Relaxed structures: LuF3

In LuF3, one F atom in 24 was replaced by O, S or Cl. All runs used one cell of 32 atoms, in which the atoms and the lattice relaxed.

LuF3 (Pm-3m), relaxed in r2SCAN+rVV10:
{"group": "Pm-3m", "cell": {"a": 4.255}, "sites": [["F", "3d", 0, 0, 0.5], ["Lu", "1a", 0, 0, 0]]}

O substituting for F in LuF3 (Pm-3m), 1 in 24, spin-polarized, relaxed in r2SCAN:
{"group": "P4/mmm", "cell": {"a": 8.53, "c": 8.56}, "sites": [["F", "1a", 0, 0, 0], ["F", "1c", 0.5, 0.5, 0], ["F", "1d", 0.5, 0.5, 0.5], ["F", "2e", 0, 0.5, 0.5], ["F", "2f", 0, 0.5, 0], ["F", "8s", 0, 0.2501, 0.2486], ["F", "8t", 0.25, 0.5, 0.2501], ["Lu", "2g", 0, 0, 0.2478], ["Lu", "2h", 0.5, 0.5, 0.25], ["Lu", "4i", 0, 0.5, 0.25], ["O", "1b", 0, 0, 0.5]]}

O substituting for F in LuF3 (Pm-3m), 1 in 24, spin-polarized, relaxed in PBEsol:
{"group": "P4/mmm", "cell": {"a": 8.515, "c": 8.539}, "sites": [["F", "1a", 0, 0, 0], ["F", "1c", 0.5, 0.5, 0], ["F", "1d", 0.5, 0.5, 0.5], ["F", "2e", 0, 0.5, 0.5], ["F", "2f", 0, 0.5, 0], ["F", "8s", 0, 0.2501, 0.2492], ["F", "8t", 0.25, 0.5, 0.25], ["Lu", "2g", 0, 0, 0.2485], ["Lu", "2h", 0.5, 0.5, 0.25], ["Lu", "4i", 0, 0.5, 0.25], ["O", "1b", 0, 0, 0.5]]}

O substituting for F in LuF3 (Pm-3m), 1 in 24, spin-polarized, relaxed in r2SCAN+rVV10:
{"group": "P4/mmm", "cell": {"a": 8.509, "c": 8.538}, "sites": [["F", "1a", 0, 0, 0], ["F", "1c", 0.5, 0.5, 0], ["F", "1d", 0.5, 0.5, 0.5], ["F", "2e", 0, 0.5, 0.5], ["F", "2f", 0, 0.5, 0], ["F", "8s", 0, 0.25, 0.2485], ["F", "8t", 0.25, 0.5, 0.2501], ["Lu", "2g", 0, 0, 0.2479], ["Lu", "2h", 0.5, 0.5, 0.25], ["Lu", "4i", 0, 0.5, 0.25], ["O", "1b", 0, 0, 0.5]]}

S substituting for F in LuF3 (Pm-3m), 1 in 24, spin-polarized, relaxed in r2SCAN:
{"group": "Amm2", "cell": {"a": 8.524, "b": 12.153, "c": 11.763}, "sites": [["F", "2a", 0, 0, 0.5101], ["F", "2b", 0.5, 0, 0.0339], ["F", "2b", 0.5, 0, 0.516], ["F", "4d", 0, 0.2448, 0.7731], ["F", "4e", 0.5, 0.2235, 0.231], ["F", "8f", 0.2137, 0.1206, 0.1238], ["F", "8f", 0.2485, 0.1284, 0.6333], ["F", "8f", 0.2527, 0.1199, 0.3807], ["F", "8f", 0.3029, 0.1376, 0.8838], ["Lu", "4c", 0.2498, 0, 0.5116], ["Lu", "4c", 0.2598, 0, 0.9952], ["Lu", "8f", 0.2515, 0.2428, 0.254], ["S", "2a", 0, 0, 0.8679]]}

S substituting for F in LuF3 (Pm-3m), 1 in 24, spin-polarized, relaxed in PBEsol:
{"group": "Amm2", "cell": {"a": 8.519, "b": 12.12, "c": 11.783}, "sites": [["F", "2a", 0, 0, 0.5106], ["F", "2b", 0.5, 0, 0.0292], ["F", "2b", 0.5, 0, 0.5126], ["F", "4d", 0, 0.2433, 0.771], ["F", "4e", 0.5, 0.2254, 0.2336], ["F", "8f", 0.2157, 0.1207, 0.1249], ["F", "8f", 0.2504, 0.128, 0.6327], ["F", "8f", 0.2506, 0.1204, 0.3803], ["F", "8f", 0.2987, 0.1373, 0.8844], ["Lu", "4c", 0.2498, 0, 0.5104], ["Lu", "4c", 0.2585, 0, 0.9964], ["Lu", "8f", 0.2512, 0.2438, 0.2541], ["S", "2a", 0, 0, 0.8712]]}

S substituting for F in LuF3 (Pm-3m), 1 in 24, spin-polarized, relaxed in r2SCAN+rVV10:
{"group": "Amm2", "cell": {"a": 8.288, "b": 12.157, "c": 11.375}, "sites": [["F", "2a", 0, 0, 0.4667], ["F", "2b", 0.5, 0, 0.0546], ["F", "2b", 0.5, 0, 0.5583], ["F", "4d", 0, 0.2478, 0.3015], ["F", "4e", 0.5, 0.2395, 0.2039], ["F", "8f", 0.1969, 0.1209, 0.1257], ["F", "8f", 0.2082, 0.1301, 0.6294], ["F", "8f", 0.2973, 0.1195, 0.3785], ["F", "8f", 0.3155, 0.1356, 0.8844], ["Lu", "4c", 0.2507, 0, 0.5097], ["Lu", "4c", 0.2586, 0, 0.9978], ["Lu", "8f", 0.2515, 0.2446, 0.2543], ["S", "2a", 0, 0, 0.8573]]}

Cl substituting for F in LuF3 (Pm-3m), 1 in 24, relaxed in r2SCAN:
{"group": "Amm2", "cell": {"a": 8.478, "b": 12.118, "c": 11.731}, "sites": [["Cl", "2a", 0, 0, 0.8848], ["F", "2a", 0, 0, 0.4847], ["F", "2b", 0.5, 0, 0.044], ["F", "2b", 0.5, 0, 0.532], ["F", "4d", 0, 0.2456, 0.2786], ["F", "4e", 0.5, 0.2342, 0.2187], ["F", "8f", 0.2142, 0.1222, 0.1231], ["F", "8f", 0.2264, 0.126, 0.6317], ["F", "8f", 0.274, 0.1222, 0.3792], ["F", "8f", 0.3086, 0.1323, 0.8796], ["Lu", "4c", 0.25, 0, 0.5074], ["Lu", "4c", 0.2622, 0, 0.9967], ["Lu", "8f", 0.2514, 0.2457, 0.2528]]}

Cl substituting for F in LuF3 (Pm-3m), 1 in 24, relaxed in PBEsol:
{"group": "Amm2", "cell": {"a": 8.531, "b": 12.066, "c": 11.846}, "sites": [["Cl", "2a", 0, 0, 0.8927], ["F", "2a", 0, 0, 0.5043], ["F", "2b", 0.5, 0, 0.0373], ["F", "2b", 0.5, 0, 0.5101], ["F", "4d", 0, 0.2463, 0.7661], ["F", "4e", 0.5, 0.2281, 0.2311], ["F", "8f", 0.2201, 0.1224, 0.1237], ["F", "8f", 0.2467, 0.1258, 0.6311], ["F", "8f", 0.2527, 0.1228, 0.379], ["F", "8f", 0.3026, 0.1322, 0.8799], ["Lu", "4c", 0.2499, 0, 0.5066], ["Lu", "4c", 0.262, 0, 0.9976], ["Lu", "8f", 0.2513, 0.2463, 0.2529]]}

Cl substituting for F in LuF3 (Pm-3m), 1 in 24, relaxed in r2SCAN+rVV10:
{"group": "Amm2", "cell": {"a": 8.271, "b": 12.118, "c": 11.395}, "sites": [["Cl", "2a", 0, 0, 0.8709], ["F", "2a", 0, 0, 0.4621], ["F", "2b", 0.5, 0, 0.0569], ["F", "2b", 0.5, 0, 0.5569], ["F", "4d", 0, 0.2392, 0.2982], ["F", "4e", 0.5, 0.2395, 0.2007], ["F", "8f", 0.1996, 0.122, 0.123], ["F", "8f", 0.2036, 0.1271, 0.6307], ["F", "8f", 0.2994, 0.1216, 0.3789], ["F", "8f", 0.3182, 0.1322, 0.8797], ["Lu", "4c", 0.2504, 0, 0.5076], ["Lu", "4c", 0.2607, 0, 0.9966], ["Lu", "8f", 0.2512, 0.2455, 0.253]]}
